Relaxed structures: Im-3m Ta(110) on Pnma PdGe(111)

6 cells of Ta(110) on 1 of PdGe(111), with [001] along [1-10]; the film is strained by +2.9% and −0.4% in the plane and −1.5% along its normal. The learned potential PET-MAD placed the film on the substrate, for up to three pairs of terminations. DFT then relaxed up to 6 Å on each side of the interface, with the rest of the substrate held and the rest of the film rigid, and the same atoms of each slab alone.

The interface (Ge20Pd20Ta30), relaxed in r2SCAN+rVV10:
70
Lattice="6.7545 0 0 -1.8327 6.9804 0 0 0 38.4" pbc="T T F"
Pd 2.37 3.693 7.578
Pd 3.413 0.865 7.921
Ge 5.782 1.365 8.287
Ge 4.252 4.627 8.714
Ge 1.375 5.603 8.732
Pd -0.993 6.575 8.741
Pd -0.203 3.686 9.042
Ge 1.666 1.998 9.178
Pd 4.227 2.427 10.117
Pd 3.265 6.621 10.234
Ge 0.788 0.031 11.138
Pd 0.838 5.311 11.319
Ge -0.708 3.372 11.491
Ge 3.28 4.42 11.455
Pd 1.718 2.466 11.676
Ge 3.546 0.717 11.862
Pd 5.99 1.145 12.693
Pd 5.11 5.316 12.993
Ge 0.806 5.728 13.816
Pd 2.649 3.999 14.028
Ge 1.079 2.069 14.17
Ge 5.099 3.099 14.226
Pd 3.529 1.17 14.368
Ge 3.54 6.421 14.581
Pd -0.764 6.829 15.404
Pd 0.173 4.016 15.646
Ge 2.713 4.412 16.488
Ge 2.941 0.811 16.857
Pd 4.577 2.727 16.853
Ge 0.193 1.808 16.976
Pd 3.54 6.845 17.118
Ge 5.391 5.128 17.262
Pd 1.094 5.536 17.972
Pd 2.11 2.732 18.338
Pd 6.066 1.547 19.442
Ge 4.23 3.346 19.617
Ge 2.805 6.408 19.621
Ge 2.265 0.679 19.745
Pd -1.264 5.755 19.67
Ge 0.496 3.824 19.789
Ta 2.348 3.35 21.713
Ta 4.099 1.069 21.756
Ta 0.659 5.712 21.799
Ta 0.67 1.055 21.856
Ta 5.707 3.383 21.861
Ta 3.936 5.67 21.892
Ta 2.392 1.048 24.079
Ta 5.761 1.054 24.084
Ta 0.674 3.373 24.072
Ta 3.996 3.375 24.079
Ta -1.069 5.704 24.089
Ta 2.279 5.702 24.098
Ta 0.695 1.043 26.364
Ta 4.073 1.043 26.364
Ta 2.336 3.37 26.364
Ta 5.713 3.37 26.364
Ta 0.599 5.697 26.364
Ta 3.976 5.697 26.364
Ta 2.383 1.045 28.7
Ta 5.761 1.045 28.7
Ta 0.647 3.372 28.7
Ta 4.024 3.372 28.7
Ta -1.09 5.699 28.7
Ta 2.287 5.699 28.7
Ta 0.692 1.044 30.865
Ta 4.069 1.044 30.865
Ta 2.332 3.371 30.865
Ta 5.71 3.371 30.865
Ta 0.596 5.698 30.865
Ta 3.973 5.698 30.865

The strained slab of Im-3m Ta(110) alone (Ta30), relaxed in r2SCAN+rVV10:
30
Lattice="6.7545 0 0 -1.8327 6.9804 0 0 0 22.4" pbc="T T F"
Ta 0.695 1.017 6.709
Ta 4.072 1.017 6.709
Ta 2.336 3.344 6.709
Ta 5.713 3.344 6.709
Ta 0.599 5.671 6.709
Ta 3.977 5.671 6.709
Ta 2.384 1.018 8.901
Ta 5.761 1.018 8.901
Ta 0.647 3.344 8.902
Ta 4.024 3.344 8.901
Ta -1.089 5.671 8.901
Ta 2.288 5.671 8.901
Ta 0.695 1.017 11.201
Ta 4.073 1.017 11.201
Ta 2.336 3.344 11.201
Ta 5.713 3.344 11.201
Ta 0.599 5.671 11.201
Ta 3.977 5.671 11.201
Ta 2.384 1.019 13.537
Ta 5.761 1.019 13.537
Ta 0.647 3.346 13.537
Ta 4.024 3.346 13.537
Ta -1.09 5.673 13.537
Ta 2.287 5.673 13.537
Ta 0.692 1.019 15.702
Ta 4.069 1.019 15.702
Ta 2.333 3.345 15.702
Ta 5.71 3.345 15.702
Ta 0.596 5.672 15.702
Ta 3.973 5.672 15.702

The interface (Ge20Pd20Ta30), relaxed in r2SCAN+rVV10:
70
Lattice="6.7545 0 0 -1.8327 6.9804 0 0 0 38.4" pbc="T T F"
Pd 3.42 0.651 7.673
Ge 5.806 1.217 7.951
Ge 1.536 5.316 8.249
Ge 4.082 4.598 8.289
Pd -0.967 6.42 8.38
Pd -0.18 3.592 8.596
Ge 1.679 1.942 8.763
Pd 4.177 2.433 9.661
Pd 3.29 6.622 9.937
Ge 0.798 0.045 10.719
Pd 0.822 5.29 10.898
Ge -0.727 3.355 11.049
Ge 3.268 4.388 11.056
Pd 1.702 2.452 11.294
Ge 3.535 0.717 11.465
Pd 5.986 1.149 12.319
Pd 5.11 5.316 12.584
Ge 0.806 5.728 13.407
Pd 2.649 3.999 13.62
Ge 1.079 2.069 13.761
Ge 5.099 3.099 13.818
Pd 3.529 1.17 13.96
Ge 3.54 6.421 14.172
Pd -0.773 6.816 14.984
Pd 0.183 4.036 15.29
Ge 2.67 4.464 16.099
Pd 4.513 2.721 16.321
Ge 2.927 0.764 16.455
Ge 0.191 1.8 16.471
Pd 3.556 6.867 16.724
Ge -1.31 5.171 16.943
Pd 1.123 5.566 17.696
Pd 2.031 2.691 17.856
Ge 4.623 3.066 18.82
Pd -0.357 1.476 19.045
Ge 2.762 6.837 19.323
Pd -1.239 5.722 19.439
Ge 2.155 0.733 19.468
Ge 0.568 3.862 19.629
Pd 3.009 4.48 19.705
Ta 3.914 1.301 21.561
Ta 5.538 3.595 21.619
Ta 0.578 1.258 21.654
Ta 0.475 5.915 21.699
Ta 3.86 5.996 21.772
Ta 2.13 3.531 21.901
Ta 5.618 1.283 23.935
Ta 2.248 1.282 23.962
Ta 0.454 3.606 24.018
Ta 3.911 3.625 23.973
Ta -1.211 5.959 23.985
Ta 2.139 5.951 23.965
Ta 0.553 1.298 26.257
Ta 3.93 1.298 26.257
Ta 2.193 3.625 26.257
Ta 5.571 3.625 26.257
Ta 0.457 5.952 26.257
Ta 3.834 5.952 26.257
Ta 2.241 1.3 28.593
Ta 5.618 1.3 28.593
Ta 0.504 3.627 28.593
Ta 3.881 3.627 28.593
Ta -1.232 5.954 28.593
Ta 2.145 5.954 28.593
Ta 0.549 1.299 30.758
Ta 3.927 1.299 30.758
Ta 2.19 3.626 30.758
Ta 5.567 3.626 30.758
Ta 0.453 5.953 30.758
Ta 3.831 5.953 30.758

The interface (Ge20Pd20Ta30), relaxed in r2SCAN+rVV10:
70
Lattice="6.7545 0 0 -1.8327 6.9804 0 0 0 38.4" pbc="T T F"
Ge 4.109 2.55 7.641
Ge 2.284 5.892 7.815
Ge -0.349 6.793 7.913
Pd 5.858 0.725 7.976
Pd 4.837 4.901 8.221
Ge -0.019 3.201 8.277
Pd 2.326 3.682 9.112
Pd 3.274 0.93 9.461
Ge 5.751 1.35 10.295
Pd -1.002 6.567 10.505
Ge 4.182 4.626 10.592
Ge 1.458 5.665 10.579
Pd -0.119 3.753 10.866
Ge 1.711 2.023 10.998
Pd 4.153 2.427 11.884
Pd 3.268 6.602 12.147
Ge 0.806 0.04 12.965
Pd 0.817 5.291 13.178
Ge -0.754 3.362 13.32
Ge 3.267 4.392 13.376
Pd 1.696 2.462 13.518
Ge 3.54 0.733 13.73
Pd 5.99 1.145 14.554
Pd 5.125 5.312 14.879
Ge 0.8 5.754 15.687
Pd 2.643 3.968 15.76
Ge 1.091 2.03 16.107
Pd 3.594 1.158 16.203
Ge 5.11 3.102 16.187
Ge 3.779 6.592 16.569
Pd -0.628 6.883 17.432
Pd 0.246 4.001 17.505
Ge 2.636 4.818 18.026
Ge 3.293 0.978 18.727
Pd 5.2 2.372 19.245
Pd 3.796 6.566 19.344
Ge -1.239 4.73 19.41
Ge 0.69 1.283 19.64
Pd 2.396 3.163 19.677
Pd 0.989 5.768 19.653
Ta 2.475 1.2 21.726
Ta 0.637 3.574 21.691
Ta 4.129 3.595 21.703
Ta 5.803 1.248 21.778
Ta 2.413 5.877 21.812
Ta -1.05 5.967 21.755
Ta 0.769 1.269 23.993
Ta 4.127 1.258 24.004
Ta 2.394 3.587 23.96
Ta 5.772 3.587 23.977
Ta 0.665 5.909 23.996
Ta 4.05 5.922 24.017
Ta 2.442 1.258 26.273
Ta 5.82 1.258 26.273
Ta 0.706 3.585 26.273
Ta 4.083 3.585 26.273
Ta -1.031 5.912 26.273
Ta 2.346 5.912 26.273
Ta 0.753 1.26 28.609
Ta 4.131 1.26 28.609
Ta 2.394 3.587 28.609
Ta 5.771 3.587 28.609
Ta 0.657 5.914 28.609
Ta 4.035 5.914 28.609
Ta 2.439 1.26 30.774
Ta 5.816 1.26 30.774
Ta 0.702 3.586 30.774
Ta 4.08 3.586 30.774
Ta -1.034 5.913 30.774
Ta 2.343 5.913 30.774
